Relaxed structures from a DFT study of the reaction Co(CO)3(NO)* → Co(CO)3* + NO* on Co/Si-terminated CoSi(100) precovered with 6.8 Cl per nm²

They can include metastable forms and reference structures, such as a clean host or a free molecule. Learned potentials proposed many of the starting structures, and made any amorphous part.

A slab (Cl8Co48Si48), relaxed in rev-vdW-DF2 with the first 48 atoms held:
104
Lattice="12.4992 0 0 -3.1248 9.3744 0 0 0 25" pbc="T T F"
Co 0 2.219 6
Co 6.25 2.219 6
Co 3.125 5.344 6
Co 9.374 5.344 6
Co 0 8.469 6
Co 6.25 8.469 6
Si 0.983 0 6.055
Si 7.232 0 6.055
Si 4.107 3.125 6.055
Si 10.357 3.125 6.055
Si 0.983 6.25 6.055
Si 7.232 6.25 6.055
Si 4.687 0.58 6.874
Si 10.937 0.58 6.874
Co 2.468 1.562 6.929
Co 8.718 1.562 6.929
Si 1.562 3.704 6.874
Si 7.812 3.704 6.874
Co -0.657 4.687 6.929
Co 5.593 4.687 6.929
Si -1.562 6.829 6.874
Si 4.687 6.829 6.874
Co 2.468 7.812 6.929
Co 8.718 7.812 6.929
Co 4.687 2.468 8.21
Co 10.937 2.468 8.21
Co 1.562 5.593 8.21
Co 7.812 5.593 8.21
Co -1.562 8.718 8.21
Co 4.687 8.718 8.21
Si 0.58 1.562 8.264
Si 6.829 1.562 8.264
Si 3.704 4.687 8.264
Si 9.954 4.687 8.264
Si 0.58 7.812 8.264
Si 6.829 7.812 8.264
Co 5.344 0 9.139
Co 11.594 0 9.139
Si 3.125 0.983 9.084
Si 9.374 0.983 9.084
Co 2.219 3.125 9.139
Co 8.469 3.125 9.139
Si 0 4.107 9.084
Si 6.25 4.107 9.084
Co -0.906 6.25 9.139
Co 5.344 6.25 9.139
Si 3.125 7.232 9.084
Si 9.374 7.232 9.084
Co 0.02 2.213 10.416
Co 6.27 2.213 10.416
Co 3.145 5.353 10.411
Co 9.395 5.353 10.411
Co 0.014 8.475 10.421
Co 6.263 8.475 10.421
Si 4.115 3.111 10.471
Si 10.364 3.111 10.471
Si 0.987 6.253 10.474
Si 7.237 6.253 10.474
Si -2.139 9.357 10.512
Si 4.111 9.357 10.512
Si 4.697 0.551 11.326
Si 10.946 0.551 11.326
Co 2.473 1.549 11.331
Co 8.723 1.549 11.331
Si 1.581 3.67 11.308
Si 7.831 3.67 11.308
Co -0.648 4.642 11.317
Co 5.602 4.642 11.317
Si -1.553 6.813 11.335
Si 4.697 6.813 11.335
Co 2.496 7.781 11.345
Co 8.745 7.781 11.345
Co 1.581 5.571 12.534
Co 7.831 5.571 12.534
Co 4.732 2.478 12.563
Co 10.981 2.478 12.563
Co -1.52 8.736 12.652
Co 4.73 8.736 12.652
Si 0.597 1.521 12.839
Si 6.846 1.52 12.839
Si 3.683 4.681 12.753
Si 9.932 4.682 12.752
Si 0.591 7.755 12.78
Si 6.841 7.756 12.78
Co -0.885 6.151 13.417
Co 5.365 6.151 13.417
Co 2.238 9.268 13.442
Co 8.488 9.269 13.442
Co 2.249 3.004 13.528
Co 8.499 3.004 13.528
Si 0.115 4.008 13.524
Si 6.365 4.008 13.524
Si 3.214 0.916 13.553
Si 9.464 0.916 13.553
Si 3.262 7.152 13.731
Si 9.512 7.152 13.731
Cl 4.269 0.341 15.419
Cl 10.516 0.339 15.419
Cl -0.604 4.873 15.389
Cl 5.645 4.873 15.39
Cl 2.372 3.18 15.665
Cl 8.623 3.181 15.664
Cl 2.756 6.76 15.734
Cl 9.006 6.76 15.734

A slab (Cl8Co48Si48), relaxed in rev-vdW-DF2 with the first 48 atoms held:
104
Lattice="12.4992 0 0 -3.1248 9.3744 0 0 0 25" pbc="T T F"
Co 0 2.219 6
Co 6.25 2.219 6
Co 3.125 5.344 6
Co 9.374 5.344 6
Co 0 8.469 6
Co 6.25 8.469 6
Si 0.983 0 6.055
Si 7.232 0 6.055
Si 4.107 3.125 6.055
Si 10.357 3.125 6.055
Si 0.983 6.25 6.055
Si 7.232 6.25 6.055
Si 4.687 0.58 6.874
Si 10.937 0.58 6.874
Co 2.468 1.562 6.929
Co 8.718 1.562 6.929
Si 1.562 3.704 6.874
Si 7.812 3.704 6.874
Co -0.657 4.687 6.929
Co 5.593 4.687 6.929
Si -1.562 6.829 6.874
Si 4.687 6.829 6.874
Co 2.468 7.812 6.929
Co 8.718 7.812 6.929
Co 4.687 2.468 8.21
Co 10.937 2.468 8.21
Co 1.562 5.593 8.21
Co 7.812 5.593 8.21
Co -1.562 8.718 8.21
Co 4.687 8.718 8.21
Si 0.58 1.562 8.264
Si 6.829 1.562 8.264
Si 3.704 4.687 8.264
Si 9.954 4.687 8.264
Si 0.58 7.812 8.264
Si 6.829 7.812 8.264
Co 5.344 0 9.139
Co 11.594 0 9.139
Si 3.125 0.983 9.084
Si 9.374 0.983 9.084
Co 2.219 3.125 9.139
Co 8.469 3.125 9.139
Si 0 4.107 9.084
Si 6.25 4.107 9.084
Co -0.906 6.25 9.139
Co 5.344 6.25 9.139
Si 3.125 7.232 9.084
Si 9.374 7.232 9.084
Co 0.021 2.217 10.412
Co 6.269 2.232 10.412
Co 3.145 5.347 10.417
Co 9.362 5.345 10.433
Co 0.012 8.463 10.412
Co 6.268 8.452 10.425
Si 4.113 3.131 10.468
Si 10.363 3.121 10.465
Si 0.987 6.247 10.488
Si 7.228 6.227 10.548
Si -2.138 9.351 10.486
Si 4.114 9.366 10.461
Si 4.691 0.546 11.306
Si 10.96 0.549 11.307
Co 2.474 1.522 11.324
Co 8.739 1.516 11.302
Si 1.587 3.689 11.309
Si 7.823 3.689 11.328
Co -0.626 4.655 11.322
Si -1.553 6.808 11.32
Si 4.682 6.811 11.322
Co 2.469 7.812 11.318
Co 5.613 4.666 11.372
Co 8.738 7.773 11.403
Co 4.68 2.443 12.531
Co 10.967 2.476 12.542
Co 1.598 5.629 12.6
Co -1.491 8.749 12.606
Co 4.706 8.749 12.562
Si 0.563 1.54 12.746
Si 6.795 1.534 12.735
Si 9.953 4.629 12.716
Si 3.691 4.633 12.784
Co 7.764 5.538 12.775
Si 0.591 7.772 12.831
Si 6.803 7.818 12.762
Co 2.196 3.047 13.429
Co 8.475 2.998 13.392
Co -0.927 6.165 13.431
Si 3.223 0.914 13.548
Si 9.496 0.907 13.526
Si 0.119 4.026 13.541
Co 5.299 6.176 13.451
Si 3.17 7.19 13.535
Co 2.217 9.27 13.537
Co 8.486 9.295 13.508
Si 9.549 7.231 13.61
Si 6.282 3.885 13.653
Cl 8.282 6.149 15.06
Cl 2.504 1.825 15.412
Cl 8.781 1.777 15.401
Cl -0.651 4.891 15.427
Cl 4.204 6.607 15.414
Cl 11.865 0.17 15.642
Cl 5.462 0.076 15.676
Cl 5.865 3.682 15.703

A slab (Cl8Co48Si48), relaxed in rev-vdW-DF2 with the first 48 atoms held:
104
Lattice="12.4992 0 0 -3.1248 9.3744 0 0 0 25" pbc="T T F"
Co 0 2.219 6
Co 6.25 2.219 6
Co 3.125 5.344 6
Co 9.374 5.344 6
Co 0 8.469 6
Co 6.25 8.469 6
Si 0.983 0 6.055
Si 7.232 0 6.055
Si 4.107 3.125 6.055
Si 10.357 3.125 6.055
Si 0.983 6.25 6.055
Si 7.232 6.25 6.055
Si 4.687 0.58 6.874
Si 10.937 0.58 6.874
Co 2.468 1.562 6.929
Co 8.718 1.562 6.929
Si 1.562 3.704 6.874
Si 7.812 3.704 6.874
Co -0.657 4.687 6.929
Co 5.593 4.687 6.929
Si -1.562 6.829 6.874
Si 4.687 6.829 6.874
Co 2.468 7.812 6.929
Co 8.718 7.812 6.929
Co 4.687 2.468 8.21
Co 10.937 2.468 8.21
Co 1.562 5.593 8.21
Co 7.812 5.593 8.21
Co -1.562 8.718 8.21
Co 4.687 8.718 8.21
Si 0.58 1.562 8.264
Si 6.829 1.562 8.264
Si 3.704 4.687 8.264
Si 9.954 4.687 8.264
Si 0.58 7.812 8.264
Si 6.829 7.812 8.264
Co 5.344 0 9.139
Co 11.594 0 9.139
Si 3.125 0.983 9.084
Si 9.374 0.983 9.084
Co 2.219 3.125 9.139
Co 8.469 3.125 9.139
Si 0 4.107 9.084
Si 6.25 4.107 9.084
Co -0.906 6.25 9.139
Co 5.344 6.25 9.139
Si 3.125 7.232 9.084
Si 9.374 7.232 9.084
Co 0.029 2.215 10.421
Co 6.259 2.214 10.421
Co 3.144 5.343 10.416
Co 9.392 5.345 10.408
Co 0.01 8.488 10.423
Co 6.27 8.479 10.408
Si 4.109 3.09 10.509
Si 10.367 3.111 10.469
Si 7.237 6.245 10.469
Si 0.986 6.253 10.47
Si -2.14 9.371 10.507
Si 4.11 9.372 10.494
Si 4.7 0.556 11.342
Si 10.95 0.552 11.327
Co 8.723 1.56 11.323
Si 1.585 3.676 11.315
Si 7.824 3.671 11.314
Co -0.64 4.646 11.312
Co 5.605 4.632 11.328
Si -1.565 6.802 11.322
Si 4.72 6.812 11.304
Co 2.499 7.775 11.333
Co 8.722 7.776 11.327
Co 2.489 1.537 11.399
Co 1.588 5.609 12.542
Co 7.827 5.575 12.538
Co 4.731 2.467 12.646
Co 10.985 2.486 12.559
Co -1.566 8.698 12.6
Co 4.752 8.748 12.595
Si 3.702 4.674 12.746
Si 0.605 1.522 12.838
Si 6.847 1.521 12.842
Si 9.93 4.681 12.751
Si 0.55 7.812 12.76
Si 6.847 7.762 12.78
Co -0.887 6.152 13.41
Co 5.349 6.164 13.417
Co 2.243 9.279 13.429
Co 8.49 9.271 13.438
Si 9.47 0.926 13.541
Co 8.491 3.009 13.534
Co 2.249 3.071 13.511
Si 0.106 4.016 13.518
Si 6.36 4.024 13.549
Si 3.275 7.143 13.538
Si 3.255 0.885 13.739
Si 9.495 7.14 13.725
Cl 10.5 0.334 15.413
Cl -0.623 4.895 15.385
Cl 5.703 4.981 15.41
Cl 2.533 7.966 15.426
Cl 2.531 3.728 15.539
Cl 2.635 0.346 15.684
Cl 8.609 3.17 15.673
Cl 8.999 6.765 15.733

A slab (Cl8Co48Si48), relaxed in rev-vdW-DF2 with the first 48 atoms held:
104
Lattice="12.4992 0 0 -3.1248 9.3744 0 0 0 25" pbc="T T F"
Co 0 2.219 6
Co 6.25 2.219 6
Co 3.125 5.344 6
Co 9.374 5.344 6
Co 0 8.469 6
Co 6.25 8.469 6
Si 0.983 0 6.055
Si 7.232 0 6.055
Si 4.107 3.125 6.055
Si 10.357 3.125 6.055
Si 0.983 6.25 6.055
Si 7.232 6.25 6.055
Si 4.687 0.58 6.874
Si 10.937 0.58 6.874
Co 2.468 1.562 6.929
Co 8.718 1.562 6.929
Si 1.562 3.704 6.874
Si 7.812 3.704 6.874
Co -0.657 4.687 6.929
Co 5.593 4.687 6.929
Si -1.562 6.829 6.874
Si 4.687 6.829 6.874
Co 2.468 7.812 6.929
Co 8.718 7.812 6.929
Co 4.687 2.468 8.21
Co 10.937 2.468 8.21
Co 1.562 5.593 8.21
Co 7.812 5.593 8.21
Co -1.562 8.718 8.21
Co 4.687 8.718 8.21
Si 0.58 1.562 8.264
Si 6.829 1.562 8.264
Si 3.704 4.687 8.264
Si 9.954 4.687 8.264
Si 0.58 7.812 8.264
Si 6.829 7.812 8.264
Co 5.344 0 9.139
Co 11.594 0 9.139
Si 3.125 0.983 9.084
Si 9.374 0.983 9.084
Co 2.219 3.125 9.139
Co 8.469 3.125 9.139
Si 0 4.107 9.084
Si 6.25 4.107 9.084
Co -0.906 6.25 9.139
Co 5.344 6.25 9.139
Si 3.125 7.232 9.084
Si 9.374 7.232 9.084
Co 0.022 2.243 10.416
Co 6.257 2.205 10.418
Co 9.396 5.339 10.42
Co 3.142 5.355 10.426
Co 0.036 8.479 10.422
Co 6.264 8.463 10.404
Si 0.988 0.01 10.454
Si 4.099 3.132 10.51
Si 10.364 3.132 10.478
Si 0.993 6.239 10.502
Si 7.242 6.233 10.478
Si 4.113 9.363 10.483
Si 4.711 0.576 11.315
Si 10.954 0.555 11.29
Co 8.74 1.523 11.322
Si 7.837 3.687 11.312
Co 5.617 4.647 11.309
Si -1.542 6.788 11.306
Si 4.712 6.803 11.287
Co 8.729 7.772 11.309
Co 2.468 1.553 11.38
Si 1.579 3.684 11.366
Co -0.642 4.674 11.37
Co 2.467 7.813 11.409
Co -1.564 8.696 12.5
Co 4.701 2.47 12.608
Co 10.939 2.477 12.551
Co 1.572 5.566 12.607
Co 7.885 5.634 12.592
Co 4.724 8.711 12.582
Si 6.856 1.53 12.73
Si 0.534 1.585 12.749
Si 9.979 4.646 12.827
Si 0.562 7.787 12.773
Si 6.838 7.807 12.773
Si 3.722 4.652 13.007
Si 6.383 4.071 13.448
Co 5.384 6.173 13.371
Co 8.473 9.309 13.391
Si 3.139 0.783 13.507
Si 9.506 0.891 13.528
Co 8.443 3.047 13.451
Co -0.89 6.179 13.523
Si 3.271 7.097 13.5
Si 9.48 7.176 13.522
Co 5.323 0.015 13.58
Co 2.225 3.039 13.6
Si 0.023 4.003 13.74
Cl 5.399 1.57 15.204
Cl 3.111 4.262 15.305
Cl 2.122 1.173 15.356
Cl 8.818 1.76 15.422
Cl 2.581 7.724 15.422
Cl 8.706 8.05 15.396
Cl -0.678 6.75 15.59
Cl -0.5 3.432 15.707
